Relaxed point defects in GeHg2O4 (Fddd)

Each is one defect in a periodic cell, named by the atoms that it adds and removes. Nearby atoms may have rearranged, and its site needn't be the most stable one. Unless it was free, the lattice is the bulk crystal's, which may come from another functional.

One interstitial Cu atom (CuGe8Hg16O32), relaxed in r2SCAN with the lattice free:
57
Lattice="-6.7115 -5.8324 -5.4618 -6.6353 -5.8323 5.3714 -6.6352 5.8324 5.3714" pbc="T T T"
Ge -5.901 -4.362 -4.083
O -6.841 -5.355 -2.982
O -4.901 -3.412 -3.002
O -9.862 -6.288 -2.527
Hg -9.166 -4.355 -2.175
Ge -10.857 -7.249 -1.427
Hg -12.548 -4.355 -0.679
Hg -5.816 -4.369 -0.644
O -9.874 -8.163 -0.275
O -11.852 -6.288 -0.327
O -6.532 -2.43 -0.304
O -8.419 -0.432 -0.3
O -1.838 -0.498 -0.209
O -13.472 -9.25 0.135
O -8.133 -5.298 0.205
O -10.17 -3.48 0.169
Hg -4.204 -1.48 0.585
Hg -10.843 -1.578 0.66
Ge -9.174 -4.396 1.29
Ge -5.828 1.436 1.317
Hg -10.798 -7.312 2.022
Hg -14.202 -1.454 2.029
Hg -7.575 -1.379 1.979
O -10.086 -5.381 2.426
O -14.877 -3.418 2.382
O -8.277 -3.325 2.384
O -6.869 0.534 2.403
O -4.832 2.352 2.439
O -13.164 -6.33 2.817
O -15.135 -8.234 2.866
O -11.787 -2.449 2.877
O -5.129 -2.331 2.883
O -9.877 -0.486 2.873
Hg -12.431 -4.413 3.151
Hg -6.189 -4.159 3.168
Hg -9.186 1.463 3.251
Cu -17.492 -5.418 3.944
Ge -14.125 -7.28 3.957
Ge -10.819 -1.473 3.99
Ge -7.512 4.385 4.022
Hg -9.206 -4.413 4.828
Hg -15.448 -4.159 4.811
O -9.851 -2.449 5.102
O -11.76 -0.486 5.106
O -6.503 3.43 5.113
O -18.193 -5.45 5.644
O -11.551 -5.381 5.553
O -13.361 -3.325 5.595
O -8.162 0.478 5.59
O -10.102 2.42 5.609
Hg -7.435 -1.454 5.95
Hg -14.062 -1.379 6
Ge -9.101 1.47 6.691
Hg -10.795 -1.578 7.319
O -10.079 0.383 7.707
O -15.105 -2.43 8.283
O -13.218 -0.432 8.279
